Relaxed point defects in CdZn2Sn3O9 (P3c1)

Each is one defect in a periodic cell, named by the atoms that it adds and removes. Nearby atoms may have rearranged, and its site needn't be the most stable one. Unless it was free, the lattice is the bulk crystal's, which may come from another functional.

Zn in place of one O atom (Cd8O71Sn24Zn17, charge +2), loosely relaxed in r2SCAN:
120
Lattice="10.7169 0 0 5.3585 9.2811 0 0 0 14.0609" pbc="T T T"
Sn 8.043 4.643 0.03
Sn 10.735 9.267 0.042
Sn 16.054 9.263 0.049
Sn 13.405 4.7 0.068
O 4.606 1.64 1
O 9.948 1.625 1.031
O 6.995 3.172 1.018
O 12.363 3.181 1.003
O 9.83 4.483 1.026
O 7.282 6.273 1.025
O 9.683 7.81 1.02
O 15.048 7.81 1.049
O 7.144 9.105 1.017
O 12.508 9.125 1.036
O 4.462 4.515 1.071
O 12.619 6.282 1.055
Zn 2.676 1.545 1.587
Zn 8.034 1.551 1.702
Zn 5.365 6.195 1.714
Zn 10.705 6.193 1.702
Sn 5.358 3.11 2.323
Sn 10.704 3.094 2.308
Sn 8.043 7.721 2.317
Sn 13.394 7.74 2.324
O 3.316 0.102 3.295
O 1.109 1.716 3.291
O 3.601 2.812 3.301
O 9.194 6.393 3.338
O 8.576 0.121 3.357
O 6.463 1.789 3.388
O 8.991 2.766 3.36
O 11.297 4.686 3.416
O 5.939 4.751 3.367
O 3.847 6.443 3.356
O 6.359 7.428 3.402
O 11.683 7.374 3.359
Cd 13.406 4.701 3.836
Cd 10.76 9.255 3.848
Cd 16.024 9.254 3.835
Cd 8.036 4.64 3.873
Sn 2.668 1.536 4.572
Sn 8.038 1.553 4.77
Sn 5.364 6.182 4.771
Sn 10.702 6.186 4.765
O 6.983 0.072 5.738
O 4.293 4.702 5.734
O 12.502 6.018 5.747
O 4.585 7.833 5.719
O 9.93 7.833 5.743
O 1.735 0.159 5.839
O 4.349 1.443 5.843
O 9.861 1.388 5.759
O 7.288 3.162 5.774
O 9.665 4.733 5.771
O 7.15 5.995 5.755
O 1.928 3.034 5.868
Zn 10.67 3.133 6.246
Zn 5.387 3.13 6.313
Zn 8.015 7.689 6.316
Zn 13.386 7.736 6.319
Sn 8.027 4.622 7.097
Sn 13.387 4.685 7.072
Sn 10.74 9.241 7.068
Sn 16.047 9.241 7.063
Zn 2.738 1.616 7.258
O 9.102 3.13 8.05
O 6.214 4.406 8.046
O 6.384 7.731 7.964
O 14.259 9.115 8.032
O 6.067 1.591 8.088
O 3.654 3.188 8.09
O 11.609 4.437 8.073
O 8.771 6.266 8.081
O 14.16 6.28 8.061
O 11.759 7.779 8.052
O 8.925 9.176 8.075
O 0.863 1.479 8.201
Zn 8.013 1.534 8.737
Zn 5.349 6.126 8.724
Zn 10.706 6.174 8.75
Sn 5.295 3.035 9.382
Sn 10.718 3.062 9.373
Sn 7.965 7.678 9.39
Sn 13.415 7.733 9.372
Zn 2.36 0.979 9.593
O 7.446 0.09 10.381
O 9.615 1.687 10.384
O 7.054 2.72 10.374
O 4.731 4.7 10.393
O 10.143 4.718 10.39
O 6.85 6.301 10.36
O 12.243 6.404 10.375
O 4.441 7.431 10.372
O 9.731 7.39 10.39
O 4.098 1.693 10.467
O 1.675 2.679 10.531
Cd 8.035 4.586 10.907
Cd 13.352 4.623 10.862
Cd 10.719 9.248 10.904
Cd 5.56 9.254 10.897
Sn 8.061 1.512 11.784
Sn 5.333 6.17 11.794
Sn 10.713 6.171 11.8
Sn 2.728 1.671 12.107
O 6.132 7.832 12.742
O 3.685 0.048 12.801
O 9.093 0.055 12.771
O 0.882 1.397 12.848
O 6.245 1.364 12.768
O 8.793 3.167 12.773
O 6.401 4.724 12.782
O 11.775 4.701 12.773
O 8.923 6.02 12.781
O 3.548 6.06 12.781
O 11.469 7.814 12.777
O 3.547 3.289 12.856
Zn 13.387 7.756 13.295
Zn 5.47 3.091 13.392
Zn 10.694 3.125 13.357
Zn 8.023 7.695 13.374

Zn in place of one O atom (Cd8O71Sn24Zn17, charge +4), loosely relaxed in r2SCAN:
120
Lattice="10.7169 0 0 5.3585 9.2811 0 0 0 14.0609" pbc="T T T"
Sn 5.375 0.022 0.026
Sn 10.691 0.032 0.046
Sn 8.04 4.666 0.025
Sn 13.395 4.706 0.032
O 4.558 1.628 0.984
O 9.958 1.693 0.963
O 6.971 3.19 0.97
O 12.349 3.19 0.959
O 4.468 4.498 1.008
O 9.818 4.532 1.011
O 12.624 6.328 0.984
O 15.078 7.819 1.021
O 12.531 9.131 0.978
O 7.298 6.286 1.102
O 9.669 7.885 1.094
O 7.098 9.134 1.113
Zn 2.664 1.595 1.722
Zn 8.034 1.572 1.696
Zn 5.339 6.184 1.722
Zn 10.722 6.211 1.708
Sn 5.345 3.103 2.313
Sn 10.718 3.118 2.306
Sn 13.396 7.746 2.314
Sn 8.03 7.751 2.493
O 8.607 0.117 3.325
O 1.156 1.782 3.316
O 6.507 1.783 3.312
O 3.63 2.771 3.337
O 9.003 2.754 3.326
O 5.923 4.769 3.327
O 11.305 4.769 3.316
O 3.826 6.419 3.333
O 11.665 7.405 3.332
O 3.276 0.108 3.442
O 9.162 6.404 3.428
O 6.327 7.444 3.472
Cd 5.397 0.014 3.846
Cd 8.017 4.603 3.81
Cd 13.399 4.652 3.812
Cd 10.692 0.043 3.851
Sn 8.038 1.535 4.744
Sn 2.668 1.58 4.766
Sn 5.326 6.168 4.774
Sn 10.739 6.174 4.764
O 6.989 0.068 5.731
O 9.842 1.384 5.744
O 7.24 3.142 5.726
O 4.323 4.684 5.745
O 9.674 4.675 5.68
Zn 8.005 7.72 5.749
O 1.64 0.089 5.755
O 4.448 1.38 5.762
O 1.893 3.166 5.767
O 7.138 5.995 5.751
O 12.509 6.035 5.761
O 4.585 7.806 5.754
O 9.939 7.805 5.759
Zn 10.692 3.1 6.228
Zn 5.339 3.059 6.259
Zn 13.393 7.75 6.265
Sn 5.349 0.001 7.042
Sn 2.684 4.633 7.024
Sn 8.043 4.551 6.995
Sn 16.063 9.267 7.049
O 9.101 3.108 8.019
O 3.745 3.203 8.049
O 8.984 6.063 7.986
O 6.32 7.748 8.049
O 14.265 9.113 8.028
O 6.091 1.608 8.085
O 11.656 4.371 8.066
O 6.336 4.505 8.134
O 14.093 6.247 8.073
O 11.697 7.832 8.094
O 8.921 9.195 8.138
O 11.488 1.429 8.277
Zn 2.703 1.645 8.648
Zn 5.271 6.139 8.648
Zn 10.873 6.091 8.643
Zn 8.026 1.531 8.717
Sn 8.103 7.545 8.905
Sn 5.354 3.086 9.348
Sn 13.403 7.76 9.332
Sn 10.698 3.061 9.358
O 12.214 6.436 10.343
O 4.458 7.438 10.338
O 7.504 0.108 10.4
O 4.097 1.704 10.366
O 9.548 1.803 10.42
O 1.719 2.692 10.407
O 7.03 2.747 10.408
O 4.79 4.777 10.35
O 10.127 4.781 10.357
O 7.023 6.568 10.405
O 9.572 7.525 10.399
Cd 5.412 0.031 10.782
Cd 8.011 4.602 10.808
Cd 13.378 4.663 10.804
Cd 10.662 0.054 10.91
Zn 8.074 7.676 11.656
Sn 8.016 1.569 11.823
Sn 5.305 6.202 11.775
Sn 10.751 6.168 11.781
Sn 2.729 1.741 11.932
O 3.549 0.014 12.682
O 0.891 1.37 12.715
O 6.178 1.401 12.745
O 8.79 3.242 12.749
O 11.771 4.693 12.735
O 6.428 4.795 12.735
O 3.529 6.098 12.744
O 6.224 7.874 12.682
O 11.421 7.859 12.729
O 9.087 0.082 12.766
O 3.541 3.323 12.771
O 8.915 6.172 12.785
Zn 13.352 7.783 13.344
Zn 10.7 3.109 13.361
Zn 5.439 3.16 13.39
Zn 8.006 7.773 13.953

Zn in place of one O atom (Cd8O71Sn24Zn17, charge +3, atomic moments summing to 0.7 μB), loosely relaxed in r2SCAN:
120
Lattice="10.7169 0 0 5.3585 9.2811 0 0 0 14.0609" pbc="T T T"
Sn 5.374 0.016 0.02
Sn 10.69 0.026 0.036
Sn 8.031 4.663 0.015
Sn 13.393 4.682 0.023
O 4.568 1.62 0.999
O 9.952 1.678 0.981
O 6.972 3.188 0.972
O 12.347 3.192 0.979
O 4.463 4.493 1.006
O 9.809 4.529 1.012
O 12.63 6.311 0.987
O 15.077 7.819 1.026
O 12.525 9.128 0.983
O 7.301 6.284 1.107
O 9.669 7.872 1.102
O 7.104 9.125 1.12
Zn 2.664 1.591 1.715
Zn 8.03 1.57 1.694
Zn 5.338 6.18 1.713
Zn 10.725 6.205 1.708
Sn 5.345 3.102 2.305
Sn 10.714 3.114 2.306
Sn 13.396 7.744 2.306
Sn 8.033 7.749 2.498
O 8.599 0.116 3.331
O 1.157 1.782 3.322
O 6.51 1.788 3.316
O 3.629 2.77 3.334
O 9 2.758 3.33
O 5.92 4.768 3.326
O 11.297 4.765 3.323
O 3.824 6.415 3.326
O 11.665 7.402 3.329
O 9.159 6.404 3.436
O 3.277 0.104 3.451
O 6.328 7.444 3.474
Cd 5.398 0.016 3.846
Cd 10.689 0.043 3.841
Cd 8.014 4.608 3.824
Cd 13.394 4.65 3.813
Sn 8.036 1.543 4.75
Sn 2.672 1.582 4.77
Sn 5.32 6.172 4.772
Sn 10.737 6.176 4.767
O 1.64 0.09 5.748
O 6.986 0.071 5.728
O 9.841 1.395 5.738
O 7.254 3.161 5.733
O 4.318 4.688 5.741
O 9.675 4.689 5.7
O 7.133 6 5.742
O 4.571 7.815 5.737
O 4.46 1.393 5.754
O 1.891 3.174 5.763
O 12.513 6.038 5.751
Zn 8.01 7.721 5.763
O 9.945 7.812 5.751
Zn 10.691 3.107 6.248
Zn 5.35 3.074 6.276
Zn 13.386 7.752 6.281
Sn 5.35 0.003 7.044
Sn 8.044 4.589 7.018
Sn 13.394 4.64 7.03
Sn 16.056 9.27 7.036
O 9.088 3.124 8.027
O 3.741 3.211 8.046
O 8.931 6.124 8.016
O 6.298 7.745 8.019
O 14.262 9.114 8.019
O 6.099 1.618 8.07
O 11.638 4.399 8.056
O 6.312 4.496 8.114
O 14.101 6.255 8.069
O 11.71 7.834 8.087
O 8.931 9.218 8.111
O 11.482 1.469 8.22
Zn 8.028 1.531 8.717
Zn 2.698 1.648 8.655
Zn 5.278 6.14 8.663
Zn 10.832 6.116 8.662
Sn 8.064 7.621 8.951
Sn 5.359 3.084 9.349
Sn 10.693 3.07 9.349
Sn 13.412 7.759 9.34
O 12.216 6.434 10.345
O 7.493 0.109 10.389
O 4.12 1.715 10.355
O 9.578 1.764 10.409
O 1.721 2.713 10.38
O 7.05 2.737 10.401
O 4.788 4.774 10.351
O 10.135 4.773 10.361
O 7.004 6.514 10.419
O 4.462 7.454 10.35
O 9.601 7.498 10.413
Cd 5.404 0.025 10.794
Cd 0.124 0.054 10.825
Cd 8.022 4.599 10.818
Cd 13.379 4.657 10.82
Zn 8.043 7.734 11.626
Sn 8.048 1.544 11.813
Sn 5.309 6.2 11.781
Sn 10.736 6.176 11.785
Sn 2.706 1.682 11.889
O 3.586 0.011 12.731
O 6.203 1.392 12.743
O 8.795 3.229 12.749
O 11.759 4.698 12.741
O 6.41 4.771 12.746
O 3.528 6.078 12.745
O 6.219 7.842 12.735
O 11.437 7.847 12.74
O 9.101 0.058 12.752
O 0.883 1.388 12.759
O 3.507 3.27 12.768
O 8.894 6.167 12.771
Zn 13.363 7.772 13.328
Zn 5.418 3.135 13.367
Zn 10.699 3.11 13.362
Zn 8.014 7.773 13.933

Zn in place of one Sn atom (Cd8O72Sn23Zn17, charge -2), relaxed in r2SCAN:
120
Lattice="10.7169 0 0 5.3585 9.2811 0 0 0 14.0609" pbc="T T T"
Sn 10.715 0 0.022
Sn 2.681 4.64 0.022
Sn 8.038 4.64 0.008
Sn 10.717 9.278 0.022
O 4.611 1.626 0.986
O 9.948 1.646 0.976
O 7.017 3.171 1.008
O 12.361 3.178 0.985
O 4.491 4.482 0.977
O 9.819 4.489 1.009
O 7.277 6.258 1.008
O 12.645 6.286 1.01
O 9.676 7.79 0.979
O 15.025 7.805 1.01
O 7.142 9.112 0.985
O 12.519 9.107 1.01
Zn 8.046 1.536 1.691
Zn 5.345 6.183 1.692
Zn 10.722 6.198 1.692
Zn 2.68 1.546 1.911
Sn 5.371 3.085 2.302
Sn 10.717 3.106 2.302
Sn 8.025 7.726 2.303
Sn 13.396 7.732 2.355
O 3.17 0.058 3.332
O 6.544 1.729 3.303
O 1.145 1.863 3.33
O 3.722 2.716 3.33
O 8.991 2.774 3.331
O 5.947 4.747 3.331
O 11.304 4.8 3.303
O 9.175 6.397 3.332
O 6.264 7.388 3.303
O 8.708 0.089 3.35
O 3.761 6.333 3.351
O 11.642 7.496 3.351
Cd 8.038 4.639 3.849
Cd 0.146 0.069 3.889
Cd 5.223 0.09 3.889
Cd 2.666 4.477 3.889
Sn 8.05 1.521 4.734
Sn 5.331 6.187 4.734
Sn 10.732 6.208 4.734
Zn 2.678 1.546 4.895
O 7.034 0.064 5.749
O 7.275 3.171 5.722
O 9.692 4.713 5.723
O 7.147 6.035 5.723
O 12.502 6.056 5.748
O 4.577 7.796 5.748
O 1.598 0.041 5.765
O 4.523 1.361 5.764
O 9.814 1.399 5.758
O 1.917 3.233 5.765
O 4.345 4.72 5.759
O 9.956 7.797 5.759
Zn 5.33 3.065 6.191
Zn 10.754 3.08 6.193
Zn 8.031 7.772 6.191
Zn 13.396 7.732 6.278
Sn 5.36 0.015 7.045
Sn 8.038 4.639 7.032
Sn 13.381 4.631 7.045
Sn 5.372 9.27 7.045
O 6.14 1.604 8.097
O 11.464 1.624 8.066
O 3.711 3.18 8.069
O 9.056 3.186 8.061
O 6.271 4.487 8.064
O 11.617 4.514 8.098
O 8.788 6.248 8.062
O 14.138 6.252 8.065
O 6.357 7.802 8.099
O 11.742 7.831 8.065
O 8.937 9.116 8.068
O 14.308 9.118 8.066
Zn 2.679 1.546 8.681
Zn 8.055 1.544 8.719
Zn 5.347 6.174 8.718
Zn 10.71 6.202 8.718
Sn 5.365 3.089 9.329
Sn 10.717 3.1 9.329
Sn 8.031 7.73 9.329
Sn 13.396 7.734 9.341
O 2.104 0.102 10.374
O 7.467 0.1 10.384
O 4.22 1.77 10.376
O 9.573 1.77 10.369
O 1.715 2.767 10.376
O 7.071 2.77 10.393
O 4.786 4.746 10.369
O 10.14 4.738 10.393
O 6.903 6.412 10.394
O 12.255 6.416 10.385
O 4.391 7.404 10.385
O 9.756 7.404 10.37
Cd 5.359 0 10.86
Cd 2.678 4.639 10.859
Cd 8.038 4.639 10.856
Cd 5.36 9.278 10.859
Sn 2.68 1.546 11.777
Sn 8.042 1.547 11.785
Sn 5.357 6.183 11.786
Sn 10.714 6.189 11.786
O 3.721 0.064 12.745
O 0.875 1.384 12.745
O 3.442 3.19 12.745
O 9.072 0.064 12.764
O 6.25 1.389 12.767
O 8.812 3.184 12.76
O 6.39 4.698 12.76
O 11.748 4.716 12.767
O 3.558 6.032 12.764
O 8.912 6.038 12.761
O 6.116 7.814 12.767
O 11.483 7.823 12.764
Zn 5.348 3.083 13.348
Zn 10.732 3.088 13.347
Zn 8.034 7.748 13.35
Zn 13.396 7.733 13.374

Zn in place of one Sn atom (Cd8O72Sn23Zn17, charge -1, atomic moments summing to 0.9 μB), loosely relaxed in r2SCAN:
120
Lattice="10.7169 0 0 5.3585 9.2811 0 0 0 14.0609" pbc="T T T"
Sn 10.713 0.008 0.019
Sn 2.682 4.641 0.018
Sn 8.043 4.646 -0.001
Sn 10.717 9.275 0.019
O 4.585 1.616 1.005
O 9.952 1.651 0.979
O 7.03 3.165 0.993
O 12.385 3.173 1.006
O 4.495 4.479 0.978
O 9.822 4.497 1.004
O 7.271 6.265 1.005
O 12.647 6.283 1.012
O 9.672 7.794 0.984
O 15.034 7.814 1.018
O 12.513 9.112 1.017
O 7.147 9.151 1.016
Zn 8.056 1.531 1.687
Zn 5.342 6.185 1.689
Zn 10.724 6.201 1.689
Zn 2.677 1.531 1.904
Sn 5.394 3.084 2.264
Sn 10.718 3.117 2.286
Sn 8.029 7.716 2.302
Sn 13.396 7.73 2.351
O 3.18 0.07 3.332
O 8.704 0.094 3.349
O 6.536 1.739 3.303
O 1.156 1.845 3.316
O 3.688 2.699 3.29
O 9.002 2.769 3.333
O 5.928 4.721 3.341
O 11.302 4.792 3.308
O 3.77 6.325 3.343
O 9.171 6.393 3.336
O 6.272 7.383 3.309
O 11.642 7.485 3.347
Cd 0.126 0.055 3.909
Cd 5.244 0.078 3.9
Cd 2.656 4.497 3.909
Cd 8.033 4.633 3.858
Sn 8.051 1.524 4.745
Sn 5.328 6.182 4.746
Sn 10.728 6.207 4.743
Zn 2.677 1.531 4.945
O 7.027 0.064 5.741
O 7.276 3.17 5.724
O 4.335 4.703 5.746
O 9.688 4.711 5.722
O 7.142 6.026 5.723
O 12.505 6.054 5.744
O 4.574 7.804 5.738
O 1.598 0.027 5.755
O 4.523 1.374 5.755
O 9.826 1.401 5.751
O 1.916 3.232 5.75
O 9.948 7.804 5.752
Zn 5.342 3.067 6.238
Zn 10.75 3.089 6.227
Zn 8.027 7.751 6.224
Zn 13.391 7.733 6.293
Sn 5.355 0.016 7.047
Sn 8.038 4.637 7.039
Sn 13.382 4.633 7.05
Sn 5.366 9.271 7.052
O 6.134 1.607 8.094
O 11.469 1.625 8.059
O 3.71 3.18 8.068
O 9.059 3.181 8.058
O 6.266 4.483 8.059
O 11.612 4.507 8.086
O 8.787 6.253 8.058
O 14.142 6.258 8.058
O 6.362 7.802 8.088
O 11.744 7.829 8.057
O 8.93 9.12 8.062
O 14.301 9.118 8.059
Zn 2.679 1.548 8.704
Zn 8.05 1.545 8.724
Zn 5.35 6.175 8.724
Zn 10.712 6.201 8.72
Sn 5.363 3.091 9.334
Sn 10.717 3.098 9.332
Sn 8.033 7.733 9.332
Sn 13.396 7.734 9.342
O 2.103 0.102 10.377
O 7.465 0.101 10.384
O 4.22 1.771 10.379
O 9.571 1.769 10.369
O 1.715 2.769 10.377
O 7.069 2.77 10.395
O 10.142 4.739 10.389
O 4.788 4.751 10.37
O 6.901 6.417 10.393
O 12.256 6.412 10.379
O 4.393 7.409 10.384
O 9.758 7.404 10.368
Cd 8.038 4.642 10.849
Cd 0 0.001 10.86
Cd 5.359 0 10.857
Cd 2.681 4.64 10.858
Sn 2.679 1.547 11.778
Sn 8.039 1.546 11.785
Sn 5.358 6.192 11.786
Sn 10.72 6.189 11.781
O 0.877 1.388 12.75
O 3.443 3.19 12.747
O 3.72 0.067 12.751
O 9.07 0.066 12.767
O 6.244 1.392 12.774
O 8.808 3.185 12.756
O 6.395 4.708 12.757
O 11.75 4.714 12.769
O 3.562 6.035 12.767
O 8.919 6.037 12.756
O 6.125 7.822 12.78
O 11.484 7.823 12.764
Zn 5.352 3.095 13.297
Zn 10.726 3.091 13.311
Zn 8.045 7.743 13.314
Zn 13.397 7.734 13.365

Sn in place of one O atom (Cd8O71Sn25Zn16, charge +2), loosely relaxed in r2SCAN:
120
Lattice="10.7169 0 0 5.3585 9.2811 0 0 0 14.0609" pbc="T T T"
Sn 0.02 0.003 0.023
O 4.644 1.646 0.946
O 9.849 1.633 0.879
O 7.042 3.187 0.998
O 9.822 4.601 0.998
O 7.292 6.282 0.998
O 9.665 7.837 0.989
O 15.048 7.81 0.993
O 12.484 9.085 1.02
O 12.412 3.204 1.057
O 4.418 4.532 1.095
O 12.668 6.151 1.145
O 7.123 9.159 1.1
Zn 10.722 6.284 1.626
Zn 7.998 1.511 1.668
Zn 2.732 1.551 1.693
Zn 5.398 6.212 1.686
Sn 10.597 3.091 2.053
Sn 5.414 3.082 2.269
Sn 8.056 7.703 2.311
Sn 13.431 7.758 2.289
Cd 2.812 4.646 3.136
O 11.628 1.793 3.231
O 3.679 2.684 3.235
O 3.362 0.042 3.338
O 8.664 0.131 3.31
O 6.568 1.755 3.296
O 9.26 6.355 3.3
O 6.353 7.32 3.34
O 11.724 7.305 3.328
O 9.051 2.834 3.38
O 5.906 4.706 3.387
O 3.834 6.476 3.381
O 11.359 4.514 3.523
Cd 10.872 9.22 3.794
Cd 8.009 4.668 3.885
Cd 5.403 9.17 3.853
Sn 8.073 1.553 4.742
Sn 5.301 6.139 4.786
Sn 10.718 6.206 4.784
Sn 3.007 1.331 4.866
Sn 11.656 2.948 4.926
O 7.1 0.034 5.734
O 4.8 1.354 5.714
O 9.876 1.399 5.747
O 4.225 4.634 5.727
O 9.982 7.854 5.733
O 7.318 3.166 5.782
O 9.576 4.837 5.804
O 7.077 6.033 5.767
O 12.486 5.99 5.79
O 4.584 7.794 5.761
O 6.985 9.185 5.751
Zn 5.392 3.137 6.32
Zn 13.411 7.7 6.265
Zn 8.081 7.677 6.361
Zn 10.343 3.214 6.871
Sn 7.927 4.707 7.088
Sn 13.418 4.744 7.14
Sn 5.38 9.244 7.078
Sn 10.808 9.257 7.088
O 3.647 3.15 8
O 6.162 4.474 8.041
O 8.963 9.132 8.031
O 6.131 1.613 8.113
O 11.426 1.675 8.09
O 11.613 4.476 8.131
O 8.767 6.302 8.068
O 14.186 6.313 8.087
O 6.377 7.824 8.137
O 11.79 7.784 8.06
O 14.328 9.161 8.102
O 8.982 3.278 8.229
Zn 2.674 1.528 8.73
Zn 8.031 1.54 8.783
Zn 5.369 6.208 8.798
Zn 10.705 6.215 8.764
Sn 5.348 3.08 9.359
Sn 8.045 7.766 9.371
Sn 13.417 7.759 9.368
Sn 10.756 3.097 9.528
O 7.482 0.12 10.393
O 2.104 0.151 10.362
O 4.207 1.765 10.361
O 7.069 2.766 10.406
O 4.806 4.746 10.378
O 10.139 4.772 10.428
O 6.907 6.427 10.408
O 12.253 6.43 10.382
O 4.393 7.389 10.42
O 9.775 7.427 10.374
O 9.604 1.77 10.46
O 1.764 2.802 10.452
Cd 5.381 0.017 10.846
Cd 8.023 4.644 10.856
Cd 2.712 4.693 10.871
Cd 5.373 9.249 10.877
Sn 2.714 1.544 11.806
Sn 8.043 1.548 11.814
Sn 5.376 6.188 11.817
Sn 10.723 6.218 11.803
O 3.728 0.049 12.745
O 8.796 3.215 12.746
O 8.919 6.046 12.75
O 9.102 0.069 12.75
O 0.921 1.392 12.783
O 6.254 1.369 12.755
O 3.48 3.186 12.76
O 6.372 4.703 12.792
O 11.752 4.712 12.759
O 3.562 6.044 12.773
O 6.142 7.832 12.783
O 11.515 7.802 12.805
Zn 10.713 3.083 13.064
Zn 5.383 3.059 13.292
Zn 8.051 7.733 13.308
Zn 13.438 7.764 13.275
Sn 2.692 4.631 14.026
Sn 8.036 4.668 14.055
Sn 10.72 9.278 14.057

Sn in place of one O atom (Cd8O71Sn25Zn16, charge +4), loosely relaxed in r2SCAN:
120
Lattice="10.7169 0 0 5.3585 9.2811 0 0 0 14.0609" pbc="T T T"
Sn 5.385 0.025 0.034
Sn 10.702 0.037 0.02
Sn 8.015 4.653 0.021
Sn 13.378 4.704 0.024
O 4.566 1.624 1.002
O 9.957 1.686 0.969
O 6.962 3.184 0.976
O 12.342 3.2 0.962
O 4.448 4.486 1.009
O 9.798 4.545 1.011
O 12.639 6.331 0.985
O 12.55 9.127 0.963
O 7.293 6.263 1.146
O 15.124 7.835 1.051
O 9.696 7.861 1.102
O 7.134 9.11 1.083
Zn 2.657 1.599 1.701
Zn 8.036 1.576 1.691
Zn 5.321 6.154 1.686
Zn 10.748 6.199 1.719
Sn 5.343 3.104 2.318
Sn 10.718 3.116 2.299
Sn 13.415 7.752 2.3
Sn 8.042 7.763 2.455
O 8.609 0.12 3.323
O 1.165 1.773 3.302
O 6.514 1.78 3.301
O 3.621 2.781 3.329
O 9.005 2.756 3.321
O 5.93 4.789 3.317
O 11.304 4.773 3.309
O 3.875 6.437 3.315
O 11.686 7.4 3.329
O 3.284 0.085 3.477
O 9.15 6.438 3.461
O 6.475 7.495 3.662
Cd 5.408 0.009 3.836
Cd 10.691 0.04 3.825
Cd 8.027 4.614 3.789
Cd 13.407 4.678 3.796
Sn 8.037 1.536 4.737
Sn 2.677 1.59 4.764
Sn 5.336 6.164 4.791
Sn 10.741 6.18 4.768
Zn 7.978 7.723 5.446
O 6.994 0.065 5.719
O 4.47 1.395 5.738
O 9.849 1.386 5.722
O 7.242 3.14 5.707
O 4.316 4.68 5.733
O 9.668 4.673 5.655
O 12.52 6.031 5.746
O 4.57 7.807 5.745
O 1.664 0.119 5.788
O 1.887 3.169 5.759
O 7.133 5.988 5.791
O 9.922 7.798 5.759
Zn 10.687 3.107 6.179
Zn 5.348 3.07 6.28
Zn 13.386 7.747 6.268
Sn 5.35 0.004 7.016
Sn 8.044 4.54 6.982
Sn 2.685 4.629 7.017
Sn 16.064 9.271 7.016
O 9.103 3.092 7.988
O 3.74 3.194 8.037
O 11.651 4.385 8.041
O 9.021 5.996 8.008
O 14.289 9.12 8.041
O 6.092 1.601 8.081
O 6.316 4.473 8.105
O 14.088 6.238 8.085
O 6.256 7.736 8.051
O 11.715 7.842 8.075
O 8.96 9.223 8.134
O 11.466 1.389 8.333
Zn 8.019 1.535 8.715
Zn 2.692 1.645 8.657
Zn 5.266 6.109 8.654
Zn 10.906 6.108 8.651
Sn 8.102 7.535 8.704
Sn 5.347 3.076 9.347
Sn 10.686 3.102 9.331
Sn 13.416 7.765 9.333
O 4.763 4.775 10.333
O 12.176 6.485 10.347
O 7.516 0.118 10.388
O 4.095 1.713 10.369
O 9.531 1.855 10.414
O 7.016 2.742 10.419
O 1.712 2.77 10.375
O 10.131 4.801 10.355
O 7.016 6.488 10.38
O 4.457 7.454 10.376
O 9.518 7.538 10.417
Cd 10.748 0.135 10.575
Cd 5.431 0.044 10.762
Cd 8.022 4.59 10.823
Cd 13.345 4.716 10.799
Sn 7.773 8.161 11.387
Sn 8.039 1.557 11.827
Sn 5.279 6.159 11.78
Sn 10.689 6.196 11.787
Sn 2.68 1.784 11.893
O 9.111 0.064 12.744
O 0.877 1.399 12.741
O 6.196 1.39 12.746
O 11.735 4.728 12.742
O 14.226 6.099 12.747
O 8.83 6.211 12.735
O 11.405 7.87 12.72
O 3.576 0.064 12.773
O 8.787 3.247 12.753
O 3.516 3.329 12.766
O 6.391 4.759 12.752
O 6.247 7.75 12.8
Zn 13.343 7.798 13.3
Zn 5.411 3.125 13.388
Zn 10.692 3.12 13.363
Zn 8.082 7.667 13.924
